Relaxed surfaces of YTcRu (Imma)

Miller indices refer to the conventional cell with roughly a = 5.6 Å, b = 5.1 Å, c = 7.6 Å. A slab's termination, or an adsorbate's site, needn't be the most stable one. Unless it was free, the lattice is the bulk crystal's, which may come from another functional.

A (101) slab (16 Ru, 16 Tc and 16 Y atoms), relaxed in r2SCAN:
48
Lattice="5.3628 0 0 0.6629 8.873 0 0 0 33.4782" pbc="T T F"
Ru 3.26 6.013 8.067
Y 5.914 7.517 8.199
Y 2.922 2.896 8.317
Tc 4.583 5.086 9.83
Ru 1.719 5.198 9.841
Tc 3.228 7.644 9.805
Tc 1.35 0.816 9.926
Ru 4.133 0.781 9.911
Tc 0.237 2.962 9.963
Y 2.868 2.952 11.626
Y 5.888 7.375 11.558
Ru 5.682 4.441 12.221
Ru 3.339 8.852 12.179
Y 3.114 5.9 12.703
Y 5.463 1.455 12.798
Ru 1.838 8.042 14.446
Tc 4.421 8.138 14.415
Tc 2.681 1.521 14.508
Ru 4.199 3.626 14.476
Tc 1.426 3.686 14.457
Tc 5.695 5.962 14.471
Y 2.926 5.795 16.131
Y 5.267 1.358 16.157
Ru 5.714 7.279 16.727
Ru 2.687 2.852 16.751
Y 5.475 4.336 17.347
Y 3.133 8.773 17.321
Ru 1.2 2.089 19.032
Tc 2.705 4.169 19.007
Tc 1.612 6.445 19.021
Ru 4.202 6.505 19.002
Tc 5.72 8.61 18.971
Tc 3.98 1.993 19.063
Y 2.938 8.676 20.68
Y 5.287 4.231 20.775
Ru 5.061 1.279 21.3
Ru 2.719 5.69 21.257
Y 2.513 2.756 21.92
Y 5.533 7.179 21.853
Tc 2.801 7.169 23.516
Tc 1.025 0.442 23.552
Ru 3.605 0.477 23.567
Ru 1.319 4.933 23.638
Tc 3.817 5.045 23.648
Tc 5.173 2.487 23.673
Y 5.479 7.235 25.161
Y 2.487 2.614 25.28
Ru 5.141 4.118 25.411

A (101) slab (8 Ru, 8 Tc and 8 Y atoms), relaxed in r2SCAN with the first 12 atoms held:
24
Lattice="5.0205 0 0 2.5102 4.7391 0 0 0 32.8903" pbc="T T F"
Ru 1.255 2.37 12.195
Y 3.765 0.787 12.782
Ru 1.255 0.672 14.467
Tc 2.51 3.041 14.467
Tc 5.02 3.041 14.467
Y 3.765 0.557 16.151
Ru 3.765 3.713 16.739
Y 1.255 2.131 17.327
Ru 3.765 2.016 19.011
Tc 2.51 4.385 19.011
Tc 5.02 4.385 19.011
Y 1.255 1.901 20.696
Ru 3.765 0.962 7.998
Y 3.765 4.017 8.164
Tc 2.406 1.688 9.854
Tc 5.125 1.688 9.854
Ru 6.276 3.984 9.861
Y 3.765 3.948 11.564
Ru 3.765 0.339 21.295
Y 3.765 3.486 21.858
Tc 2.53 1.009 23.568
Tc 5 1.009 23.568
Ru 6.276 3.32 23.58
Y 3.765 3.365 25.127

A (011) slab (16 Ru, 16 Tc and 16 Y atoms), relaxed in r2SCAN:
48
Lattice="5.6728 0 0 0 9.1027 0 0 0 32.0513" pbc="T T F"
Tc 0 4.506 7.997
Y 2.836 6.164 8.093
Y 0 1.165 8.15
Ru 1.467 3.54 9.563
Ru 4.206 3.54 9.563
Tc 0 6.199 9.584
Ru 1.46 8.28 9.702
Ru 4.212 8.28 9.702
Tc 2.836 1.4 9.77
Y 2.836 5.765 11.246
Y 0 1.262 11.318
Tc 2.836 2.715 11.912
Tc 0 7.363 11.947
Y 0 4.281 12.24
Y 2.836 8.797 12.375
Ru 1.422 1.887 13.914
Ru 4.25 1.887 13.914
Ru 1.423 6.404 13.865
Ru 4.25 6.404 13.865
Tc 0 8.763 13.94
Tc 2.836 4.236 13.972
Y 0 4.036 15.496
Y 2.836 8.568 15.544
Tc 0 1.021 16.019
Tc 2.836 5.503 16.032
Y 0 7.06 16.508
Y 2.836 2.488 16.555
Tc 0 2.289 18.08
Ru 1.414 4.638 18.138
Ru 4.259 4.638 18.138
Tc 2.836 6.864 18.112
Ru 1.413 0.121 18.187
Ru 4.259 0.121 18.187
Y 0 6.83 19.676
Y 2.836 2.244 19.812
Tc 0 3.809 20.139
Tc 2.836 8.264 20.105
Y 2.836 5.262 20.733
Y 0 0.759 20.805
Tc 0 5.125 22.281
Ru 1.376 7.347 22.349
Ru 4.297 7.347 22.349
Tc 2.836 0.325 22.467
Ru 1.37 2.985 22.489
Ru 4.303 2.985 22.489
Y 2.836 5.359 23.901
Y 0 0.361 23.958
Tc 2.836 2.018 24.054

A (001) slab (16 Ru, 16 Tc and 16 Y atoms), relaxed in r2SCAN:
48
Lattice="5.0205 0 0 0 11.3456 0 0 0 30.4861" pbc="T T F"
Tc 0.143 0 7.869
Tc 2.367 0 7.869
Y 1.255 2.842 8.554
Y 1.255 8.504 8.554
Ru 3.765 1.44 9.51
Ru 3.765 9.906 9.51
Ru 3.765 4.452 9.695
Ru 3.765 6.893 9.695
Y 1.255 0 10.528
Y 1.255 5.673 10.542
Tc 2.561 2.838 11.436
Tc 4.969 2.838 11.436
Tc 2.561 8.507 11.436
Tc 4.969 8.507 11.436
Y 3.765 0 12.449
Y 3.765 5.673 12.483
Ru 1.255 1.438 13.306
Ru 1.255 9.907 13.306
Ru 1.255 4.242 13.357
Ru 1.255 7.103 13.357
Y 3.765 2.831 14.275
Y 3.765 8.515 14.275
Tc 0.013 0 15.231
Tc 2.497 0 15.231
Tc 2.523 5.673 15.255
Tc 5.007 5.673 15.255
Y 1.255 2.842 16.211
Y 1.255 8.504 16.211
Ru 3.765 1.43 17.129
Ru 3.765 9.915 17.129
Ru 3.765 4.234 17.18
Ru 3.765 7.111 17.18
Y 1.255 0 18.003
Y 1.255 5.673 18.037
Tc 0.051 2.834 19.05
Tc 2.459 2.834 19.05
Tc 0.051 8.511 19.05
Tc 2.459 8.511 19.05
Y 3.765 0 19.944
Y 3.765 5.673 19.958
Ru 1.255 1.22 20.791
Ru 1.255 10.125 20.791
Ru 1.255 4.233 20.976
Ru 1.255 7.113 20.976
Y 3.765 2.831 21.932
Y 3.765 8.514 21.932
Tc 2.653 5.673 22.617
Tc 4.878 5.673 22.617

A (121) slab (20 Ru, 20 Tc and 20 Y atoms), relaxed in r2SCAN:
60
Lattice="9.4781 0 0 2.6876 10.3835 0 0 0 26.2865" pbc="T T F"
Ru 1.813 6.5 7.865
Y 6.766 4.964 8.275
Y 8.064 9.961 8.289
Y 10.207 4.021 8.816
Y 11.561 9.1 8.832
Tc 7.631 1.949 8.947
Ru 3.743 4.758 8.878
Tc 4.451 7.051 8.921
Tc 9.224 7.061 8.912
Ru 5.195 9.931 8.902
Tc 3.205 1.965 8.974
Ru 6.787 7.649 9.54
Ru 5.43 2.559 9.632
Y 0.759 1.091 10.668
Ru 7.11 0.524 10.783
Y 2.123 6.309 10.771
Tc 7.896 3.299 10.884
Ru 8.434 5.722 10.853
Tc 4.425 8.415 10.885
Tc 9.155 8.422 10.923
Tc 2.953 3.183 10.972
Y 4.002 0.081 11.209
Y 5.321 5.239 11.213
Ru 10.162 3.829 12.021
Ru 11.521 9.074 12.057
Y 5.554 2.318 12.822
Y 6.891 7.51 12.783
Tc 4.369 9.569 13.048
Ru 2.37 1.821 13.143
Ru 3.713 7.012 13.143
Tc 9.142 9.568 13.064
Tc 3.058 4.455 13.238
Tc 7.762 4.457 13.222
Y 8.663 1.323 13.465
Y 10.014 6.514 13.503
Ru 5.383 4.951 14.23
Ru 6.743 10.196 14.266
Y 10.215 3.56 15.078
Y 11.584 8.786 15.073
Tc 1.786 0.458 15.314
Tc 6.321 0.342 15.402
Tc 3.001 5.61 15.401
Tc 7.749 5.603 15.364
Ru 8.471 8.303 15.433
Ru 7.107 3.117 15.504
Y 5.304 7.716 15.515
Y 3.98 2.551 15.618
Ru 8.788 1.082 16.654
Ru 10.117 6.376 16.747
Tc 1.534 1.676 17.312
Tc 6.586 1.692 17.339
Ru 2.231 4.094 17.384
Tc 2.976 6.974 17.366
Tc 7.681 6.963 17.375
Ru 3.683 9.266 17.408
Y 5.344 4.925 17.455
Y 6.698 10.004 17.471
Y 8.841 4.064 17.997
Y 10.139 9.06 18.011
Ru 5.614 7.525 18.422
